Relaxed point defects in Zn2TiO4 (P4322)

Each is one defect in a periodic cell, named by the atoms that it adds and removes. Nearby atoms may have rearranged, and its site needn't be the most stable one. Unless it was free, the lattice is the bulk crystal's, which may come from another functional.

One interstitial O atom (O65Ti16Zn32, charge -2), loosely relaxed in r2SCAN:
113
Lattice="6 6 -8.379 6 -6 -8.379 -6 6 -8.379" pbc="T T T"
Zn 4.415 7.538 -22.014
O 7.594 3.096 -21.044
O 4.433 5.87 -21.03
Zn 6.003 4.51 -20.902
Ti 3.042 4.591 -20.918
O 4.409 3.139 -20.788
O 3.151 4.689 -18.999
O 5.761 1.599 -18.853
Zn 4.614 6.062 -18.861
O 5.894 4.508 -18.834
O 9.065 1.598 -18.714
O 2.905 2.331 -18.666
Ti 4.555 3.1 -18.737
O 3.123 7.481 -18.681
Zn 1.583 4.464 -17.823
Ti 2.825 1.332 -16.958
O 7.526 0.142 -16.776
Ti 8.927 1.423 -16.779
O 4.439 2.919 -16.83
O 1.584 6.15 -16.751
O 10.342 0.13 -16.745
O 4.388 0.196 -16.669
Zn 5.926 1.464 -16.709
O 4.432 6.172 -16.655
Ti 3.012 7.413 -16.74
Zn 0.004 7.458 -16.721
O 1.521 2.929 -16.581
O 7.557 2.898 -16.644
O 1.587 8.94 -16.6
O 1.365 0.153 -16.415
Zn 4.45 4.48 -15.668
O 2.864 1.634 -14.77
O 8.865 1.565 -14.825
O 2.885 7.576 -14.768
Ti 1.479 2.976 -14.661
Ti 7.404 2.991 -14.67
O 6.13 4.399 -14.663
Ti 1.427 9.027 -14.669
Zn 7.442 -0.011 -14.648
O 6.13 1.57 -14.643
O 0.09 1.69 -14.574
O 0.159 4.465 -14.628
Zn 1.448 6.014 -14.638
O 0.134 7.595 -14.622
O 0.116 10.382 -14.604
O 8.884 -1.585 -14.527
Zn 1.397 0.076 -14.491
O 2.895 4.447 -14.474
Zn 4.445 1.508 -13.636
Zn 4.47 7.501 -13.599
Zn -1.52 7.533 -13.546
O 7.55 3.022 -12.749
O 1.6 3.113 -12.651
Ti 3.018 -1.47 -12.552
O 4.414 -0.152 -12.556
O 7.571 -0.147 -12.575
Zn -0.032 4.544 -12.586
Zn 5.97 4.527 -12.565
Zn 6.016 -1.455 -12.546
O 1.601 -0.146 -12.524
O -1.523 3.093 -12.471
Ti 2.952 4.569 -12.516
O -1.656 5.844 -12.521
O 1.561 5.86 -12.496
O 4.398 5.85 -12.534
O 4.421 -2.916 -12.408
O 4.407 3.084 -12.408
Zn 1.535 1.528 -11.493
Zn 7.547 1.497 -11.492
Zn 1.455 7.534 -11.482
O -3.047 3.949 -10.754
O 3.114 -1.589 -10.587
O 3.073 4.397 -10.568
Zn 4.543 -0.007 -10.453
O 5.868 1.581 -10.453
Ti -1.467 2.983 -10.487
Ti 4.59 2.993 -10.466
Zn 4.521 5.992 -10.45
O 5.827 -4.429 -10.446
Ti 4.597 -3.009 -10.442
O 5.873 -1.596 -10.45
O -0.111 1.59 -10.446
O -0.225 4.444 -10.44
O 5.839 4.409 -10.445
Zn -1.504 6.012 -10.443
O 3.106 1.582 -10.308
O -3.47 6.154 -10.084
Zn 1.544 -1.495 -9.409
Zn 1.467 4.46 -9.413
Zn -4.469 4.597 -9.381
O 4.383 -3.096 -8.497
O -1.61 2.921 -8.51
O 4.42 2.902 -8.491
O 4.416 0.144 -8.354
Zn 0.004 1.492 -8.352
Zn 5.902 -4.531 -8.277
O 1.6 0.149 -8.344
Ti 3.008 1.455 -8.345
O 1.592 2.897 -8.225
Zn 4.516 -1.522 -7.296
Zn -1.535 4.506 -7.328
Zn 4.475 4.483 -7.304
O 2.92 1.597 -6.393
Zn 1.457 -0.013 -6.287
O 0.14 1.586 -6.261
O 0.13 4.394 -6.274
O 2.904 -1.653 -6.157
Ti 1.435 2.993 -6.21
O -3.076 4.363 -6.101
O 1.55 -0.203 -4.261
O 1.594 3.071 -4.305
Ti 2.97 -1.501 -4.183
Zn 1.567 1.392 -3.064

One interstitial O atom (O65Ti16Zn32), loosely relaxed in r2SCAN:
113
Lattice="6 6 -8.379 6 -6 -8.379 -6 6 -8.379" pbc="T T T"
Zn 4.235 7.529 -21.872
Zn 6.011 4.644 -20.985
O 4.387 5.854 -20.932
O 4.428 3.106 -20.831
O 3.095 4.4 -18.993
O 5.859 1.584 -18.864
Ti 4.599 3.009 -18.901
O 5.863 4.419 -18.866
Zn 4.532 5.996 -18.844
O 3.106 1.609 -18.731
O 9.109 1.575 -18.719
O 3.092 7.602 -18.719
Zn 1.537 4.461 -17.783
Zn 1.531 10.458 -17.816
O 4.422 2.927 -16.917
O 1.612 0.147 -16.802
O 7.589 0.144 -16.783
O 10.417 0.129 -16.766
O 4.412 0.152 -16.762
Zn 6.015 1.445 -16.777
Ti 9.023 1.42 -16.771
Ti 3.048 1.51 -16.768
O 1.605 6.144 -16.778
O 4.411 6.147 -16.756
Zn 0.017 7.45 -16.762
Ti 2.999 7.448 -16.775
O 1.593 2.884 -16.592
O 7.582 2.911 -16.64
O 1.602 8.903 -16.604
Zn 4.469 4.488 -15.708
Zn 1.652 -0.183 -14.852
O -0.333 1.934 -14.943
O 2.974 1.607 -14.827
O 8.835 1.564 -14.818
O 2.914 7.569 -14.798
Zn 7.438 0 -14.679
O 6.129 1.598 -14.68
Ti 7.411 3.011 -14.705
O 6.141 4.424 -14.677
Zn 1.501 5.972 -14.689
O 0.145 7.563 -14.657
O 0.174 10.387 -14.663
Ti 1.43 2.939 -14.593
O 0.19 4.456 -14.631
Ti 1.427 8.933 -14.618
O 8.917 -1.594 -14.529
O 2.899 4.36 -14.52
O 0.559 1.228 -13.981
Zn 4.505 1.507 -13.592
Zn -1.524 7.514 -13.614
O 7.6 3.086 -12.719
O 1.606 9.08 -12.703
Zn 6.013 -1.483 -12.571
Ti 8.977 -1.457 -12.566
O 4.449 -0.159 -12.558
O 7.591 -0.146 -12.575
O 1.62 3.143 -12.645
Zn 6.016 4.528 -12.574
Zn 0.015 4.593 -12.575
Ti 3.013 4.573 -12.564
O 4.44 5.845 -12.588
O -1.592 5.86 -12.568
O 1.625 5.873 -12.561
Ti 3.022 -1.443 -12.542
O 4.437 -2.926 -12.425
O 1.664 -0.209 -12.391
O -1.583 3.115 -12.417
O 4.43 3.087 -12.423
Zn 1.52 1.529 -11.505
Zn 7.514 1.516 -11.528
Zn 1.533 7.518 -11.508
O 3.138 -1.619 -10.581
O -2.901 4.412 -10.614
O 3.118 4.412 -10.604
O 5.865 -4.432 -10.511
Ti 4.577 -2.989 -10.471
O 5.885 -1.604 -10.463
Zn 4.569 -0.005 -10.473
O -0.149 1.59 -10.47
O 5.868 1.584 -10.469
Ti -1.411 3.018 -10.463
Ti 4.582 3.002 -10.472
O -0.137 4.424 -10.477
O 5.872 4.408 -10.473
Zn -1.481 6.003 -10.471
Zn 4.541 5.991 -10.497
O 3.114 1.593 -10.327
Zn 1.531 -1.512 -9.444
Zn 1.534 4.483 -9.438
Zn 6.052 -4.593 -8.521
O 4.388 -3.087 -8.536
O -1.581 2.909 -8.517
O 4.429 2.897 -8.508
O 1.599 0.144 -8.388
O 4.428 0.132 -8.371
Zn 0.008 1.439 -8.384
Ti 3.025 1.417 -8.383
O 1.602 2.908 -8.254
Zn 4.534 -1.536 -7.309
Zn -1.485 4.489 -7.35
Zn 4.502 4.477 -7.324
O 2.916 1.587 -6.426
Zn 1.47 0.001 -6.292
O 0.159 1.591 -6.297
Ti 1.45 3 -6.319
O 0.163 4.41 -6.295
O 2.92 -1.608 -6.155
O -3.04 4.381 -6.133
Zn -1.497 1.513 -5.241
O 1.602 3.086 -4.337
Ti 2.997 -1.44 -4.2
O 1.595 -0.148 -4.204
Zn 1.536 1.509 -3.16

One interstitial O atom (O65Ti16Zn32, charge +2, atomic moments summing to 1.8 μB), loosely relaxed in r2SCAN:
113
Lattice="6 6 -8.379 6 -6 -8.379 -6 6 -8.379" pbc="T T T"
Zn 4.474 7.486 -22.008
Zn 5.968 4.55 -20.929
O 4.395 5.859 -20.926
O 4.405 3.087 -20.815
O 3.089 4.395 -18.999
Ti 4.563 2.981 -18.851
O 5.833 1.574 -18.83
O 5.826 4.411 -18.844
Zn 4.498 5.988 -18.797
O 3.064 1.591 -18.71
O 9.064 1.571 -18.715
O 3.087 7.6 -18.631
Zn 1.432 4.011 -18.134
Zn 7.484 4.452 -17.8
Zn 1.519 10.458 -17.813
O 1.016 5.879 -17.287
O 4.376 2.914 -16.892
O 1.581 0.106 -16.751
O 4.414 0.148 -16.756
O 10.399 0.151 -16.765
O 7.574 0.144 -16.746
Ti 2.992 1.409 -16.749
Ti 8.974 1.434 -16.719
Zn 5.983 1.472 -16.735
O 4.462 6.216 -16.713
Ti 3.198 7.712 -16.688
O 1.552 2.851 -16.629
O 7.577 2.896 -16.607
O 1.581 8.81 -16.632
O 2.05 5.848 -16.497
Zn 4.462 4.502 -15.721
O 2.888 1.596 -14.805
O 8.898 1.579 -14.795
O 2.903 7.598 -14.769
Zn 1.434 0 -14.672
O 0.128 1.593 -14.662
Ti 1.407 3.001 -14.66
O 6.126 4.398 -14.655
O 0.168 4.454 -14.683
O 0.148 7.547 -14.704
O 0.112 10.386 -14.672
Zn 7.449 0.001 -14.647
O 6.136 1.579 -14.648
Ti 7.406 3.001 -14.641
Ti 1.408 9.026 -14.594
O 8.89 -1.592 -14.524
O 2.909 4.401 -14.493
Zn 1.479 6.051 -14.475
Zn 4.467 1.527 -13.629
Zn -1.52 7.507 -13.614
Zn 4.506 7.488 -13.593
O 1.566 3.093 -12.708
O 7.591 3.078 -12.691
O 1.547 9.074 -12.698
Zn 5.958 -1.472 -12.618
Ti 2.981 -1.411 -12.559
Ti 9 -1.424 -12.587
O 1.547 -0.155 -12.587
O 4.374 -0.145 -12.598
Zn 5.983 4.528 -12.559
Zn -0.017 4.551 -12.581
O -1.596 5.848 -12.568
O 4.356 -2.917 -12.456
O 7.567 -0.16 -12.541
O -1.588 3.073 -12.456
Ti 3 4.541 -12.547
O 1.571 5.849 -12.512
O 4.402 5.842 -12.544
O 4.382 3.084 -12.427
Zn 1.498 1.505 -11.536
Zn 7.517 1.506 -11.488
Zn 1.481 7.51 -11.487
O 3.055 -1.597 -10.627
O 5.779 -1.617 -10.617
Ti -1.409 3.007 -10.581
O -2.907 4.389 -10.616
O 3.075 4.396 -10.597
O 5.844 -4.399 -10.487
Ti 4.463 -3.076 -10.492
Zn 4.522 -0.001 -10.481
O -0.157 1.583 -10.462
O 5.821 1.595 -10.484
Ti 4.536 3.007 -10.486
O -0.147 4.404 -10.48
O 5.847 4.392 -10.463
Zn -1.477 5.99 -10.468
Zn 4.542 5.98 -10.456
O 3.069 1.585 -10.338
Zn 1.499 4.488 -9.404
O 4.39 -3.078 -8.541
O 4.37 2.926 -8.512
O -1.524 3.009 -8.487
Zn 5.98 -4.573 -8.38
O 1.591 0.113 -8.379
O 4.401 0.156 -8.389
Ti 2.969 1.413 -8.396
Zn 0.062 1.461 -8.41
Zn 5.878 1.612 -8.351
O 1.578 2.898 -8.237
Zn 4.485 -1.511 -7.337
Zn 4.446 4.506 -7.339
Zn -1.501 4.573 -7.253
O 2.903 1.586 -6.424
Zn 1.45 -0.026 -6.302
O 0.144 1.577 -6.29
Ti 1.449 2.96 -6.261
O -3.131 4.389 -6.16
O 0.146 4.41 -6.244
O 2.907 -1.602 -6.142
O 1.586 3.079 -4.319
Ti 2.972 -1.423 -4.198
O 1.568 -0.16 -4.199
Zn 1.505 1.482 -3.162

One interstitial O atom (O65Ti16Zn32, charge -1, atomic moments summing to 0.9 μB), loosely relaxed in r2SCAN:
113
Lattice="6 6 -8.379 6 -6 -8.379 -6 6 -8.379" pbc="T T T"
Zn 5.998 4.564 -20.952
O 4.412 5.888 -20.98
Ti 3.014 4.605 -20.945
O 4.41 3.114 -20.84
O 3.086 4.418 -19.005
O 5.863 1.597 -18.893
Ti 4.553 2.99 -18.875
O 5.846 4.427 -18.872
Zn 4.537 6.012 -18.863
O 3.123 1.594 -18.748
O 9.092 1.598 -18.734
O 3.119 7.63 -18.737
Zn 1.488 4.478 -17.768
Zn 7.5 4.493 -17.817
Zn 1.523 10.473 -17.839
O 1.65 6.285 -17.036
O 4.427 2.912 -16.924
O 1.653 0.099 -16.799
O 10.395 0.136 -16.793
O 4.461 0.152 -16.767
O 7.596 0.153 -16.77
Zn 6.016 1.469 -16.786
Ti 9.006 1.455 -16.76
O 4.429 6.164 -16.77
Ti 3.019 7.469 -16.78
Ti 3.011 1.431 -16.73
O 1.613 2.806 -16.721
O 7.579 2.913 -16.641
O 1.592 8.941 -16.619
Zn 4.483 4.487 -15.752
O 0.557 4.737 -15.579
O 0.2 1.455 -14.775
O 2.914 1.611 -14.827
O 8.916 1.613 -14.819
Ti 1.298 3.099 -14.762
O 2.906 7.582 -14.813
Zn 1.531 0.005 -14.664
Zn 7.464 0.015 -14.671
O 6.146 1.59 -14.674
Ti 7.415 3.018 -14.669
O 6.129 4.42 -14.698
O 0.132 7.606 -14.687
Ti 1.404 9.044 -14.702
O 0.13 10.42 -14.675
Zn 1.547 6.113 -14.585
O 2.91 -1.586 -14.539
O 8.9 -1.574 -14.533
O 2.926 4.385 -14.546
O -0.437 3.737 -14.131
Zn -1.439 1.587 -13.691
Zn 4.474 1.52 -13.638
Zn -1.531 7.531 -13.629
Zn 4.482 7.511 -13.613
O 1.645 3.082 -12.75
O 7.587 -2.895 -12.709
O 7.529 3.111 -12.714
O 1.589 9.097 -12.73
Ti 3.002 -1.456 -12.565
Zn 6.005 -1.441 -12.567
O 1.596 -0.155 -12.56
O 4.403 -0.143 -12.586
O 7.585 -0.126 -12.573
Ti 3.022 4.466 -12.616
Zn 5.994 4.562 -12.58
O 4.406 5.843 -12.595
O -1.608 5.863 -12.587
O 1.608 5.861 -12.588
Zn 0.046 4.651 -12.461
O 4.407 -2.907 -12.439
O 4.432 3.088 -12.44
O -1.799 2.992 -12.343
Zn 1.525 1.527 -11.556
Zn 7.53 1.533 -11.515
Zn 1.531 7.53 -11.539
O 3.086 -1.59 -10.618
O 3.084 4.398 -10.632
O -2.903 4.455 -10.612
O 5.854 -4.417 -10.492
Ti 4.577 -2.998 -10.46
O 5.842 -1.578 -10.485
Zn 4.522 0.014 -10.494
O -0.13 1.606 -10.499
O 5.84 1.601 -10.494
Ti -1.448 2.993 -10.491
Ti 4.576 3.019 -10.453
O -0.138 4.427 -10.497
O 5.841 4.428 -10.468
Zn -1.487 6.008 -10.46
Zn 4.492 6.012 -10.529
O 3.084 1.603 -10.344
Zn 1.519 4.494 -9.432
O 4.397 -3.091 -8.535
O -1.577 2.936 -8.523
O 4.406 2.912 -8.519
Zn 6.034 -4.651 -8.433
O 1.567 0.159 -8.392
O 4.37 0.159 -8.395
Ti 2.973 1.442 -8.395
Zn 5.994 1.397 -8.385
Zn -0.001 1.49 -8.397
O 1.581 2.926 -8.244
Zn 4.493 -1.503 -7.321
Zn -1.507 4.502 -7.343
Zn 4.464 4.496 -7.342
O 2.896 1.606 -6.431
Zn 1.449 0.008 -6.285
O 0.142 1.601 -6.287
Ti 1.428 3.012 -6.27
O 0.145 4.426 -6.282
O 2.858 -1.569 -6.159
Ti 2.997 -1.444 -4.195
O 1.57 -0.14 -4.188
Zn 1.534 1.522 -3.146

One interstitial O atom (O65Ti16Zn32, charge +1, atomic moments summing to 0.9 μB), loosely relaxed in r2SCAN:
113
Lattice="6 6 -8.379 6 -6 -8.379 -6 6 -8.379" pbc="T T T"
Zn 4.176 7.507 -21.822
Zn 6.016 4.607 -20.973
O 4.399 5.833 -20.921
O 4.428 3.087 -20.816
O 3.096 4.385 -18.987
Ti 4.599 3.009 -18.89
O 5.87 4.411 -18.862
O 5.861 1.579 -18.847
Zn 4.536 5.988 -18.84
O 3.098 1.585 -18.72
O 9.112 1.574 -18.721
O 3.089 7.591 -18.721
Zn 1.53 4.469 -17.789
O 4.406 2.911 -16.903
O 4.407 0.139 -16.757
O 7.601 0.138 -16.784
O 10.444 0.157 -16.754
Zn 6.016 1.442 -16.771
Ti 9.01 1.421 -16.774
Ti 3.051 1.478 -16.785
O 1.597 6.135 -16.751
O 4.408 6.147 -16.76
Zn 0.011 7.446 -16.756
Ti 2.994 7.448 -16.793
O 1.584 0.153 -16.743
O 1.59 2.88 -16.599
O 7.6 2.907 -16.638
O 1.6 8.899 -16.608
Zn 4.486 4.492 -15.722
O -0.347 2.01 -14.943
Zn 1.672 -0.141 -14.751
O 2.943 1.582 -14.805
O 8.84 1.56 -14.815
O 2.9 7.564 -14.79
Zn 7.443 -0.004 -14.677
O 6.128 1.594 -14.693
Ti 7.416 3.013 -14.698
O 6.144 4.421 -14.677
Zn 1.512 6.002 -14.665
O 0.139 7.581 -14.656
O 0.192 10.424 -14.657
Ti 1.502 2.998 -14.627
O 0.2 4.477 -14.65
Ti 1.43 8.948 -14.63
O 2.907 4.363 -14.53
O 0.475 1.308 -14
Zn 4.51 1.508 -13.596
Zn -1.53 7.506 -13.614
O 1.612 3.139 -12.663
O 7.603 3.078 -12.722
O 1.607 9.082 -12.705
Zn 6.018 -1.481 -12.58
Ti 8.975 -1.472 -12.564
O 4.445 -0.164 -12.566
O 7.601 -0.15 -12.573
Zn 6.016 4.526 -12.573
Zn 0.01 4.573 -12.575
O 4.433 5.844 -12.59
O -1.588 5.851 -12.569
O 1.616 5.869 -12.576
Ti 3.036 -1.462 -12.544
O 1.662 -0.188 -12.497
Ti 3.02 4.569 -12.532
O 4.433 -2.928 -12.435
O -1.581 3.109 -12.419
O 4.424 3.09 -12.423
Zn 1.527 1.518 -11.519
Zn 7.511 1.511 -11.529
Zn 1.528 7.515 -11.51
O 3.122 -1.613 -10.602
O -2.905 4.409 -10.608
O 3.111 4.419 -10.605
O 5.87 -4.429 -10.512
Ti 4.574 -2.989 -10.476
O 5.879 -1.602 -10.475
Zn 4.568 -0.002 -10.478
O -0.144 1.585 -10.481
O 5.87 1.585 -10.469
Ti -1.404 3.015 -10.464
Ti 4.595 2.996 -10.463
O -0.136 4.418 -10.473
O 5.871 4.413 -10.471
Zn -1.47 5.998 -10.48
Zn 4.545 5.993 -10.492
O 3.112 1.592 -10.337
Zn 1.532 -1.518 -9.434
Zn -4.471 4.479 -9.415
Zn 1.531 4.474 -9.431
Zn 6.051 -4.563 -8.535
O 4.403 -3.079 -8.546
O -1.585 2.897 -8.52
O 4.427 2.906 -8.511
O 1.601 0.141 -8.391
O 4.428 0.135 -8.381
Zn 0.009 1.435 -8.387
Ti 3.02 1.418 -8.392
O 1.603 2.901 -8.254
Zn -1.473 4.473 -7.35
Zn 4.521 -1.527 -7.317
Zn 4.511 4.489 -7.324
O 2.914 1.581 -6.43
Zn 1.474 -0.001 -6.293
O 0.158 1.588 -6.299
Ti 1.455 2.995 -6.319
O 0.168 4.408 -6.295
O 2.922 -1.612 -6.152
O -3.04 4.371 -6.151
O 2.927 4.398 -6.147
Zn -1.497 1.506 -5.25
O 1.603 3.081 -4.336
Ti 2.996 -1.438 -4.188
O 1.593 -0.153 -4.203
Zn 1.538 1.506 -3.166

Zn in place of one Ti atom (O64Ti15Zn33, atomic moments summing to 1.8 μB), relaxed in r2SCAN:
112
Lattice="6 6 -8.379 6 -6 -8.379 -6 6 -8.379" pbc="T T T"
Zn 4.463 7.516 -21.982
Zn 5.995 4.549 -20.957
Ti 2.997 4.567 -20.934
O 4.404 5.856 -20.948
O 4.417 3.098 -20.822
O 3.089 4.405 -18.991
O 5.881 1.602 -18.876
Ti 4.591 2.976 -18.858
O 5.863 4.425 -18.875
O 3.137 1.568 -18.78
Zn 4.539 5.986 -18.843
O 9.097 1.595 -18.712
O 3.093 7.583 -18.717
Zn 1.521 4.482 -17.807
Zn 7.517 4.48 -17.816
O 4.472 2.933 -16.904
O 4.462 0.125 -16.798
O 7.583 0.149 -16.764
O 10.416 0.148 -16.753
Zn 0.016 1.45 -16.765
Zn 2.999 1.512 -16.758
Zn 5.983 1.45 -16.753
Ti 8.999 1.452 -16.758
O 1.585 6.148 -16.764
O 4.414 6.148 -16.752
Ti 3 7.434 -16.758
O 1.538 0.125 -16.719
O 1.526 2.933 -16.612
O 7.577 2.896 -16.627
O 1.59 8.903 -16.619
Zn 4.478 4.482 -15.71
O 8.902 1.595 -14.804
O 2.906 7.583 -14.799
Zn 1.482 -0.004 -14.683
Zn 7.465 -0.004 -14.667
O 2.862 1.567 -14.736
Ti 1.408 2.975 -14.659
Ti 7.421 2.996 -14.651
O 6.144 4.413 -14.659
Zn 1.46 5.986 -14.674
O 0.145 7.587 -14.659
Ti 1.44 8.988 -14.665
O 0.155 10.42 -14.666
O 0.117 1.602 -14.641
O 6.146 1.584 -14.645
O 0.135 4.425 -14.64
O 8.903 -1.59 -14.527
O 2.909 4.405 -14.525
Zn 4.47 1.518 -13.625
Zn -1.516 7.509 -13.611
O 1.583 3.099 -12.694
O 7.585 3.088 -12.703
O 1.594 9.096 -12.709
Ti 3.005 -1.439 -12.579
Zn 6.001 -1.448 -12.577
O 1.588 -0.146 -12.589
O 4.413 -0.146 -12.571
O 7.586 -0.144 -12.568
Zn 0.003 4.549 -12.558
Ti 3.001 4.566 -12.583
Zn 5.998 4.552 -12.561
O 1.595 5.856 -12.568
O 4.413 5.857 -12.569
O -1.59 5.855 -12.547
O 4.414 -2.912 -12.435
O -1.595 3.096 -12.428
O 4.413 3.094 -12.43
Zn 1.515 1.509 -11.527
Zn 7.509 1.511 -11.515
Zn 1.536 7.516 -11.534
O 3.096 -1.595 -10.617
O -2.928 4.383 -10.613
O 3.096 4.411 -10.611
O 5.853 -4.416 -10.494
Ti 4.579 -3.004 -10.487
O 5.855 -1.587 -10.478
Zn 4.532 -0.002 -10.473
O -0.147 1.587 -10.48
O 5.848 1.583 -10.472
Ti -1.443 2.987 -10.473
Ti 4.566 3.003 -10.473
O -0.157 4.42 -10.471
O 5.855 4.411 -10.47
Zn -1.483 5.996 -10.454
Zn 4.534 5.996 -10.471
O 3.09 1.589 -10.336
Zn -4.481 4.506 -9.409
Zn 1.515 4.484 -9.436
O 4.423 -3.104 -8.511
O -1.591 2.903 -8.518
O 4.41 2.906 -8.513
O 1.59 0.139 -8.384
O 4.408 0.139 -8.375
Ti 2.999 1.433 -8.379
Zn 0.004 1.453 -8.381
Zn 5.994 1.453 -8.379
O 1.589 2.907 -8.247
Zn 4.482 -1.521 -7.322
Zn -1.52 4.506 -7.35
Zn 4.483 4.483 -7.323
O 2.909 1.589 -6.422
Zn 1.467 -0.002 -6.285
O 0.15 1.583 -6.287
Ti 1.432 3.003 -6.286
O 0.144 4.411 -6.288
O 2.903 -1.595 -6.142
O -3.073 4.383 -6.145
Zn -1.51 1.512 -5.244
O 1.587 3.094 -4.329
Ti 2.994 -1.439 -4.18
O 1.586 -0.145 -4.187
Zn 1.53 1.518 -3.133

Zn in place of one Ti atom (O64Ti15Zn33, charge +2, atomic moments summing to 1.8 μB), loosely relaxed in r2SCAN:
112
Lattice="6 6 -8.379 6 -6 -8.379 -6 6 -8.379" pbc="T T T"
O 7.557 3.086 -21.061
Zn 6.009 4.577 -20.986
O 4.416 5.858 -20.948
O 4.441 3.108 -20.844
O 3.098 4.377 -18.997
Ti 4.572 3.03 -18.936
O 5.879 4.41 -18.878
Zn 4.558 5.995 -18.859
O 5.833 1.537 -18.823
O 3.151 1.581 -18.765
O 9.108 1.585 -18.716
O 3.09 7.574 -18.718
Zn 1.523 10.287 -17.909
Zn 1.5 4.499 -17.831
O 4.54 2.954 -16.904
O 7.538 0.199 -16.784
Ti 8.998 1.457 -16.759
Zn 6.079 1.649 -16.824
Zn 2.996 1.794 -16.763
O 4.423 6.126 -16.77
Ti 2.999 7.386 -16.757
O 10.46 0.2 -16.733
O 1.575 6.126 -16.746
Zn -0.007 7.466 -16.737
O 1.454 2.954 -16.613
O 7.631 2.955 -16.62
O 1.582 8.851 -16.616
Zn 4.498 4.497 -15.685
O 2.848 1.581 -14.756
O 8.891 1.585 -14.8
O 2.909 7.574 -14.797
Zn 7.433 0.014 -14.699
O 0.167 1.536 -14.694
O 6.1 1.588 -14.743
Ti 7.426 3 -14.65
Zn 1.438 5.996 -14.656
O 0.137 7.601 -14.653
O 0.231 10.481 -14.721
Zn 1.567 0.019 -14.646
Ti 1.428 3.03 -14.583
O 0.119 4.409 -14.636
O 6.148 4.421 -14.639
Ti 1.453 8.979 -14.622
O 8.915 -1.57 -14.539
O 2.9 4.377 -14.52
Zn -1.506 1.509 -13.639
Zn 4.466 1.526 -13.635
Zn -1.525 7.513 -13.627
Zn 4.486 7.513 -13.615
O 1.559 3.108 -12.674
O 7.583 3.077 -12.721
Zn 5.993 -1.443 -12.58
Ti 8.982 -1.4 -12.605
O 1.599 -0.139 -12.562
O 4.406 -0.136 -12.566
O 7.583 -0.133 -12.583
Zn 6.004 4.557 -12.558
O -1.6 5.862 -12.575
O 1.583 5.859 -12.569
O 4.415 5.867 -12.554
Ti 3.005 -1.432 -12.53
O -1.559 3.084 -12.455
Zn -0.01 4.575 -12.531
Ti 3.016 4.601 -12.533
O 4.416 -2.922 -12.417
O 4.401 3.103 -12.424
Zn 1.523 1.513 -11.51
Zn 7.513 1.512 -11.522
Zn 1.506 7.51 -11.499
O -2.93 4.338 -10.686
O 3.105 -1.592 -10.599
O 3.083 4.43 -10.599
Ti 4.574 -2.998 -10.487
O 5.85 -1.578 -10.499
Zn 4.549 0.008 -10.467
O -0.14 1.601 -10.486
O 5.862 1.608 -10.461
Ti -1.456 2.979 -10.516
Ti 4.553 2.992 -10.482
O 5.854 4.432 -10.466
Zn -1.567 6.02 -10.491
O 5.899 -4.411 -10.394
O -0.233 4.481 -10.418
Zn 4.566 6.015 -10.439
O 3.101 1.607 -10.336
Zn 1.527 -1.477 -9.428
Zn 1.479 4.511 -9.431
O 4.366 -3.044 -8.518
O -1.584 2.85 -8.522
O 4.407 2.931 -8.513
O 1.584 0.176 -8.382
O 4.415 0.176 -8.376
Zn 0.005 1.465 -8.401
Ti 3 1.482 -8.379
O -3.732 5.778 -8.362
O -2.262 5.773 -8.401
Zn 5.916 -4.35 -8.311
O 1.591 2.931 -8.247
Zn 4.473 -1.477 -7.33
Zn 4.518 4.511 -7.328
Zn -1.524 4.286 -7.228
O 2.898 1.606 -6.422
Zn 1.448 0.007 -6.292
O 0.137 1.607 -6.299
Ti 1.446 2.991 -6.278
O 0.145 4.431 -6.292
O 2.894 -1.592 -6.16
O -3.072 4.338 -6.073
O 1.598 3.103 -4.335
Ti 2.993 -1.432 -4.228
O 1.592 -0.137 -4.193
Zn 1.531 1.526 -3.125
